Relaxed structures from a DFT study of the aqueous equilibrium [Cu(C2H8N2)(H2O)]⁺ + C2H8N2 ⇌ [Cu(C2H8N2)2]⁺ + H2O; ligand, in any protonation state: ethylenediamine

They can include metastable forms and fragments. Learned potentials proposed many of the starting structures.

A dissolved species (4 C, 1 Cu, 16 H and 4 N atoms, charge +1, singlet), relaxed in B3LYP-D4 in a continuum of water:
25
pbc="F F F"
Cu 0.025 0.015 -0.009
N 0.729 -0.568 -1.946
C 1.369 -1.884 -1.757
C 0.55 -2.74 -0.796
N 0.384 -2.045 0.494
H 1.382 0.086 -2.379
H -0.058 -0.651 -2.594
H 2.372 -1.716 -1.333
H 1.499 -2.428 -2.709
H 1.034 -3.726 -0.684
H -0.452 -2.911 -1.221
H 1.238 -2.127 1.049
H -0.354 -2.486 1.044
N 0.791 1.665 1.119
C -0.381 2.284 1.765
C -1.561 2.324 0.799
N -1.879 0.965 0.322
H 1.492 1.416 1.818
H 1.242 2.337 0.494
H -0.171 3.306 2.125
H -0.647 1.673 2.642
H -1.295 2.938 -0.077
H -2.421 2.809 1.293
H -2.402 0.456 1.037
H -2.487 1.008 -0.497

A dissolved species with 12 outer waters (4 C, 1 Cu, 40 H, 4 N and 12 O atoms, charge +1, singlet), relaxed in B3LYP-D4 in a continuum of water:
61
pbc="F F F"
Cu -0.628 -0.232 -0.581
N -0.139 -0.764 -2.573
C 0.163 -2.207 -2.574
C -0.749 -2.937 -1.593
N -0.609 -2.359 -0.244
H 0.625 -0.243 -3.004
H -0.977 -0.586 -3.136
H 1.212 -2.339 -2.264
H 0.054 -2.655 -3.576
H -0.519 -4.016 -1.611
H -1.798 -2.818 -1.908
H 0.247 -2.704 0.195
H -1.377 -2.66 0.358
N -0.119 1.376 0.618
C -1.343 1.765 1.347
C -2.537 1.786 0.396
N -2.685 0.483 -0.27
H 0.651 1.244 1.274
H 0.179 2.144 0.012
H -1.237 2.752 1.827
H -1.513 1.024 2.144
H -2.367 2.552 -0.377
H -3.439 2.083 0.959
H -3.134 -0.199 0.351
H -3.278 0.567 -1.096
O 2.541 3.49 -0.204
H 2.799 2.781 0.435
H 1.784 3.961 0.21
O 0.347 4.888 0.853
H -0.464 4.528 0.461
H 0.25 4.706 1.802
O -1.82 -2.841 3.179
H -1.593 -3.751 2.933
H -0.997 -2.319 3.015
O 3.334 1.427 1.441
H 2.753 1.325 2.229
H 3.097 0.669 0.858
O -3.795 -1.796 1.538
H -4.085 -2.513 0.955
H -3.091 -2.2 2.1
O 1.636 2.326 -2.477
H 0.756 1.972 -2.271
H 1.942 2.75 -1.63
O 3.316 0.182 -2.743
H 2.698 0.959 -2.726
H 2.999 -0.38 -3.466
O 2.403 -2.705 1.528
H 3.203 -2.789 2.07
H 2.628 -2.043 0.832
O 0.362 -1.247 2.619
H -0.008 -0.881 1.795
H 1.117 -1.808 2.304
O 2.579 -0.645 -0.258
H 1.612 -0.509 -0.328
H 2.911 -0.448 -1.172
O -2.932 -0.602 -3.896
H -3.221 0.249 -4.259
H -3.447 -0.7 -3.08
O 1.624 1.009 3.622
H 1.132 0.205 3.328
H 0.945 1.692 3.729
